Relaxed surfaces of LaPd2As (Pnma)

Miller indices refer to the conventional cell with roughly a = 7.8 Å, b = 7.0 Å, c = 5.9 Å. A slab's termination, or an adsorbate's site, needn't be the most stable one. Unless it was free, the lattice is the bulk crystal's, which may come from another functional.

A (201) slab (16 As, 16 La and 32 Pd atoms), relaxed in r2SCAN:
64
Lattice="6.92 0 0 0 13.9688 0 0 0 28.9663" pbc="T T F"
As 1.73 0.669 7.828
Pd 3.734 1.893 8.506
Pd 6.646 1.893 8.506
La 1.73 4.003 8.738
Pd 0.327 12.955 9.02
Pd 3.133 12.955 9.02
As 5.19 11.383 9.1
La 1.73 10.338 9.385
As 5.19 3.643 9.735
As 1.73 7.243 9.696
La 5.19 8.248 9.822
Pd 3.75 5.68 10.225
Pd 6.63 5.68 10.225
La 5.19 0.426 10.482
Pd 0.33 2.886 11.14
Pd 3.13 2.886 11.14
Pd 3.787 11.155 11.228
Pd 6.593 11.155 11.228
La 1.73 13.56 11.805
Pd 0.328 8.336 11.983
Pd 3.132 8.336 11.983
As 5.19 6.851 12.506
La 1.73 5.679 12.588
As 1.73 10.421 12.596
La 5.19 3.835 13.06
As 5.19 12.952 13.112
As 1.73 2.6 13.196
Pd 3.773 1.064 13.471
Pd 6.607 1.064 13.471
La 5.19 9.882 13.634
Pd 0.332 12.207 14.356
Pd 3.128 12.207 14.356
Pd 3.792 6.738 14.611
Pd 6.588 6.738 14.611
La 1.73 9.063 15.332
Pd 0.313 3.913 15.495
Pd 3.147 3.913 15.495
As 5.19 2.377 15.77
La 1.73 1.141 15.906
As 1.73 5.993 15.854
As 5.19 8.524 16.371
La 5.19 13.266 16.379
As 1.73 12.095 16.46
Pd 3.788 10.61 16.983
Pd 6.592 10.61 16.983
La 5.19 5.385 17.161
Pd 0.327 7.79 17.738
Pd 3.133 7.79 17.738
Pd 3.79 2.09 17.827
Pd 6.59 2.09 17.827
La 1.73 4.55 18.484
Pd 0.29 13.266 18.741
Pd 3.17 13.266 18.741
La 1.73 10.698 19.144
As 1.73 1.334 19.231
As 5.19 11.702 19.27
La 5.19 8.607 19.581
Pd 3.787 5.99 19.946
Pd 6.593 5.99 19.946
As 1.73 7.562 19.866
La 5.19 0.973 20.228
Pd 0.274 3.084 20.46
Pd 3.186 3.084 20.46
As 5.19 4.308 21.138

A (302) slab (24 As, 24 La and 48 Pd atoms), relaxed in r2SCAN:
96
Lattice="6.92 0 0 0 23.6789 0 0 0 28.6026" pbc="T T F"
As 1.73 0.277 7.977
Pd 3.716 1.605 8.472
Pd 6.664 1.605 8.472
La 1.73 3.786 8.457
As 1.73 7.005 9.11
La 5.19 8.222 9.109
Pd 0.326 22.364 9.292
Pd 3.134 22.364 9.292
As 5.19 3.496 9.467
As 5.19 20.808 9.581
Pd 3.785 5.617 9.783
Pd 6.595 5.617 9.783
La 1.73 19.82 10.017
Pd 3.846 11.166 10.248
Pd 6.534 11.166 10.248
La 1.73 13.512 10.365
La 5.19 0.339 10.531
As 1.73 16.8 10.839
La 5.19 17.822 10.836
Pd 0.328 2.894 10.94
Pd 3.132 2.894 10.94
Pd 0.322 8.35 11.182
Pd 3.138 8.35 11.182
As 1.73 10.45 11.228
As 5.19 13.187 11.32
Pd 3.756 15.273 11.593
Pd 6.624 15.273 11.593
Pd 3.795 20.873 11.725
Pd 6.585 20.873 11.725
As 5.19 6.984 11.88
La 1.73 23.39 11.941
La 1.73 5.816 12.115
La 5.19 10.188 12.603
La 5.19 4.047 12.732
Pd 0.321 12.607 12.831
Pd 3.14 12.607 12.831
As 1.73 2.842 13.011
Pd 0.327 18.233 12.98
Pd 3.133 18.233 12.98
As 1.73 20.394 13.151
As 5.19 22.922 13.311
Pd 3.771 1.342 13.428
Pd 6.609 1.342 13.428
As 5.19 16.804 13.678
La 1.73 15.666 13.916
Pd 3.794 7.212 13.977
Pd 6.586 7.212 13.977
La 1.73 9.565 14.23
La 5.19 19.985 14.373
Pd 0.334 22.339 14.625
Pd 3.126 22.339 14.625
La 5.19 13.884 14.687
As 1.73 12.746 14.925
Pd 0.311 4.529 15.175
Pd 3.149 4.529 15.175
As 1.73 6.628 15.291
As 5.19 9.156 15.451
As 5.19 3.029 15.592
Pd 3.787 11.317 15.622
Pd 6.593 11.317 15.622
Pd 3.781 16.944 15.772
Pd 6.6 16.944 15.772
La 1.73 1.824 15.87
La 1.73 19.363 16
La 5.19 0.055 16.488
La 5.19 6.161 16.662
As 1.73 22.566 16.723
Pd 0.335 8.678 16.878
Pd 3.125 8.678 16.878
Pd 0.296 14.277 17.009
Pd 3.164 14.277 17.009
As 1.73 16.364 17.282
As 5.19 19.101 17.374
Pd 3.782 21.2 17.421
Pd 6.598 21.2 17.421
Pd 3.788 2.978 17.663
Pd 6.592 2.978 17.663
La 1.73 11.729 17.766
As 5.19 12.75 17.764
La 1.73 5.532 18.072
La 5.19 16.039 18.238
Pd 0.386 18.385 18.355
Pd 3.074 18.385 18.355
La 5.19 9.73 18.585
Pd 0.325 0.255 18.819
Pd 3.135 0.255 18.819
As 1.73 8.743 19.022
As 1.73 2.376 19.135
Pd 3.786 7.186 19.311
Pd 6.594 7.186 19.311
La 1.73 21.328 19.493
As 5.19 22.545 19.493
La 5.19 2.085 20.146
Pd 0.256 4.267 20.131
Pd 3.204 4.267 20.131
As 5.19 5.595 20.625

A (301) slab (20 As, 20 La and 40 Pd atoms), relaxed in r2SCAN:
80
Lattice="6.92 0 0 0 18.7654 0 0 0 29.0432" pbc="T T F"
As 1.73 1.206 7.634
Pd 3.732 2.289 8.537
Pd 6.648 2.289 8.537
As 5.19 16.567 8.489
La 1.73 15.557 8.587
Pd 0.332 18.13 8.582
Pd 3.128 18.13 8.582
La 1.73 4.323 9.1
As 5.19 3.821 10.035
La 5.19 0.547 10.296
As 1.73 7.368 10.591
As 5.19 11.549 10.591
Pd 3.776 16.129 10.563
Pd 6.604 16.129 10.563
Pd 3.752 5.751 10.846
Pd 6.628 5.751 10.846
La 1.73 10.45 10.791
La 5.19 8.328 10.925
Pd 0.322 13.078 10.863
Pd 3.138 13.078 10.863
Pd 0.332 2.852 11.296
Pd 3.128 2.852 11.296
La 1.73 18.303 11.393
As 1.73 15.04 11.679
La 5.19 14.282 12.543
As 5.19 17.443 12.645
Pd 3.802 10.904 12.688
Pd 6.578 10.904 12.688
Pd 0.325 8.067 13.139
Pd 3.135 8.067 13.139
La 1.73 5.345 13.169
Pd 3.777 0.678 13.333
Pd 6.603 0.678 13.333
As 1.73 2.224 13.28
As 5.19 6.527 13.333
La 5.19 3.461 13.358
Pd 0.33 16.468 13.679
Pd 3.13 16.468 13.679
As 1.73 10.016 13.99
La 1.73 13.096 14.06
La 5.19 9.374 14.983
As 5.19 12.454 15.054
Pd 3.79 6.002 15.364
Pd 6.59 6.002 15.364
La 1.73 0.243 15.685
Pd 0.317 3.027 15.71
Pd 3.143 3.027 15.71
As 1.73 15.942 15.71
As 5.19 1.481 15.763
Pd 3.785 14.403 15.904
Pd 6.595 14.403 15.904
La 5.19 17.125 15.875
As 1.73 5.027 16.398
Pd 0.342 11.566 16.355
Pd 3.118 11.566 16.355
La 1.73 8.188 16.501
As 5.19 7.429 17.364
La 5.19 4.167 17.65
Pd 3.792 0.852 17.747
Pd 6.588 0.852 17.747
La 1.73 14.142 18.118
Pd 3.782 9.392 18.181
Pd 6.598 9.392 18.181
Pd 0.292 16.719 18.197
Pd 3.168 16.719 18.197
La 5.19 12.02 18.252
Pd 0.316 6.341 18.48
Pd 3.144 6.341 18.48
As 1.73 10.92 18.452
As 5.19 15.102 18.453
La 1.73 3.158 18.747
As 1.73 18.649 19.008
La 5.19 18.147 19.943
Pd 0.272 1.416 20.506
Pd 3.188 1.416 20.506
Pd 3.792 4.34 20.461
Pd 6.588 4.34 20.461
La 5.19 6.913 20.456
As 1.73 5.903 20.554
As 5.19 2.499 21.409
